Relaxed structures from a DFT study of anatase TiO2 with 1 Bi for Ti and 1 interstitial H in 8 formula units; lowest arrangement found, stress-free

They can include metastable forms, forms that only their symmetry keeps from distorting, and reference structures, such as a clean host or a free molecule. Many lattices were held, and may come from another functional. Learned potentials proposed many of the starting structures, and made any amorphous part.

A crystal, started in the anatase structure (1 Bi, 1 H, 16 O and 7 Ti atoms), loosely relaxed in PBEsol with the lattice free:
25
Lattice="3.7947 3.7515 0.0673 3.7943 -3.7526 0.0146 -0.1076 -0.0579 -10.2807" pbc="T T T"
O 3.504 -1.979 -10
O 3.381 1.757 -9.929
O 0.324 -0.245 -8.57
O 4.053 -0.005 -8.488
Ti 3.798 1.766 -7.943
Bi 3.814 -1.983 -7.653
O 2.27 1.824 -6.919
O 5.349 1.792 -6.827
O 3.788 -1.42 -5.271
H 3.784 -0.423 -5.148
Ti 2.035 1.853 -4.874
Ti 5.517 1.85 -4.893
O 3.767 1.339 -4.819
O 1.54 -0.046 -4.595
O 6.003 -0.043 -4.537
O 1.924 -1.918 -2.971
O 5.573 -1.917 -2.931
Ti 1.823 -0.067 -2.539
Ti 5.663 -0.039 -2.49
O 3.741 0.002 -2.146
O 3.739 3.628 -2.071
O 1.817 -0.077 -0.616
O 5.61 -0.002 -0.56
Ti 3.714 -0.037 -0.16
Ti 7.514 -0.029 -0.087

A crystal, started in the anatase structure (1 Bi, 1 H, 16 O and 7 Ti atoms), loosely relaxed in PBEsol with the lattice free:
25
Lattice="3.7009 3.8649 -0.0331 3.7014 -3.8655 -0.029 0.0768 0.0028 -10.3451" pbc="T T T"
Ti 7.314 0.038 -10.201
O 5.535 0.027 -10.091
Ti 3.712 0.037 -10.046
O 3.697 -1.906 -9.743
O 3.708 1.979 -9.746
O 0.201 0.039 -8.148
O 3.554 0.045 -8.141
Ti 3.729 2.004 -7.851
Ti 3.733 -1.966 -7.847
O 5.577 -1.723 -7.387
O 5.578 1.807 -7.386
O 3.759 -2.18 -5.752
O 3.758 2.27 -5.759
Ti 5.578 -1.782 -5.404
Ti 5.578 1.884 -5.407
O 2.322 0.047 -5.157
H 3.321 0.048 -5.178
O 5.162 0.048 -5.023
O 5.673 -1.749 -3.481
O 1.964 -2.018 -3.447
Ti 5.467 0.048 -2.906
Bi 1.799 0.048 -2.514
O 3.983 0.044 -1.882
O 6.951 0.048 -1.826
O 1.796 0.035 -0.328

A crystal, started in the anatase structure (1 Bi, 1 H, 16 O and 7 Ti atoms), loosely relaxed in PBEsol with the lattice free:
25
Lattice="3.8568 3.7097 0.0159 3.8567 -3.7098 -0.0208 0.0023 -0.0423 -10.3697" pbc="T T T"
O 3.811 -1.824 -9.924
O 4.045 1.885 -9.906
O 4.205 0.017 -8.316
O 7.511 0.017 -8.318
Ti 4.024 -1.876 -7.953
Ti 3.836 1.834 -7.934
H 2.002 -0.325 -7.711
O 2.002 1.545 -7.654
O 2.002 -1.317 -7.593
O 3.779 -1.933 -6.031
O 4.083 1.775 -6.014
Ti 2.002 -1.752 -5.413
Bi 5.859 -1.79 -5.063
O 2.001 -0.273 -4.392
O 5.858 0.456 -4.34
O 5.851 -1.785 -2.879
O 1.99 -1.748 -2.28
Ti 5.852 0.184 -2.346
Ti 1.995 0.077 -2.23
O 3.915 -3.616 -1.945
O 3.932 0.089 -1.927
O 5.853 -0.074 -0.362
O 1.997 0.216 -0.318
Ti 3.876 -3.643 -0.04
Ti 3.972 0.067 -0.022

A crystal, started in the anatase structure (1 Bi, 1 H, 16 O and 7 Ti atoms), relaxed in PBEsol with the lattice free:
25
Lattice="3.7644 3.7732 0.0297 3.7552 -3.7645 0.0332 -0.0766 0.0093 -10.3267" pbc="T T T"
Bi 3.635 -3.706 -10.268
Ti 3.665 0.074 -9.972
O 3.36 -1.682 -9.417
O 3.375 1.839 -9.421
O 4.063 0.08 -7.984
O 0.138 0.067 -7.93
Ti 3.81 -1.824 -7.516
Ti 3.821 1.946 -7.491
O 1.942 -1.767 -7.055
O 1.948 1.893 -7.057
O 3.802 -1.666 -5.53
O 3.809 1.888 -5.483
Ti 1.94 -1.769 -5.114
Ti 5.661 -1.807 -5.094
O 1.792 0.092 -4.687
O 5.806 0.089 -4.651
O 2.184 -1.757 -3.077
O 5.334 -1.759 -3.044
O 3.772 0.661 -2.792
Ti 1.864 0.017 -2.684
Ti 5.64 0.02 -2.728
H 3.768 1.639 -2.636
O 3.751 3.561 -2.31
O 2.212 0.051 -0.782
O 5.258 0.051 -0.68

A crystal, started in the anatase structure (1 Bi, 1 H, 16 O and 7 Ti atoms), relaxed in r2SCAN+rVV10 with the lattice free:
25
Lattice="3.7581 3.7601 0.0559 3.7547 -3.7567 0.0231 -0.0982 -0.0404 -10.3458" pbc="T T T"
Bi 3.595 -3.706 -10.294
Ti 3.625 0.053 -9.983
O 3.279 -1.688 -9.413
O 3.329 1.819 -9.429
O 4.093 0.061 -8.006
O 0.132 0.047 -7.946
Ti 3.802 -1.831 -7.53
Ti 3.812 1.918 -7.488
O 1.94 -1.772 -7.06
O 1.943 1.847 -7.055
O 3.797 -1.657 -5.544
O 3.798 1.826 -5.483
Ti 1.934 -1.797 -5.125
Ti 1.894 1.917 -5.123
O 1.75 0.057 -4.687
O 5.826 0.053 -4.645
O 2.189 -1.791 -3.079
O 5.312 -1.795 -3.047
O 3.762 0.599 -2.822
Ti 1.849 -0.021 -2.681
Ti 5.639 -0.023 -2.717
H 3.758 1.555 -2.622
O 3.735 3.489 -2.273
O 2.202 0.068 -0.786
O 5.237 0.051 -0.675

A crystal, started in the anatase structure (1 Bi, 1 H, 16 O and 7 Ti atoms), relaxed in LDA with the lattice free:
25
Lattice="3.7211 3.7184 0.0528 3.7125 -3.71 0.0405 -0.1177 -0.0124 -10.2895" pbc="T T T"
Bi 7.25 0.048 -10.175
Ti 3.554 0.054 -9.919
O 3.21 -1.673 -9.352
O 3.234 1.792 -9.353
O 4.055 0.057 -7.972
O 0.162 0.043 -7.929
Ti 3.766 -1.803 -7.481
Ti 3.774 1.904 -7.447
O 1.917 -1.772 -7.013
O 1.921 1.832 -7.01
O 3.75 -1.627 -5.514
O 3.754 1.843 -5.455
Ti 1.905 -1.768 -5.087
Ti 1.868 1.915 -5.09
O 1.747 0.074 -4.652
O 5.737 0.074 -4.603
O 2.181 -1.751 -3.058
O 5.217 -1.75 -3.019
O 3.709 0.686 -2.769
Ti 1.835 0.014 -2.668
Ti 5.548 0.019 -2.68
H 3.702 1.672 -2.584
O 3.687 3.439 -2.275
O 2.165 0.055 -0.777
O 5.168 0.049 -0.676
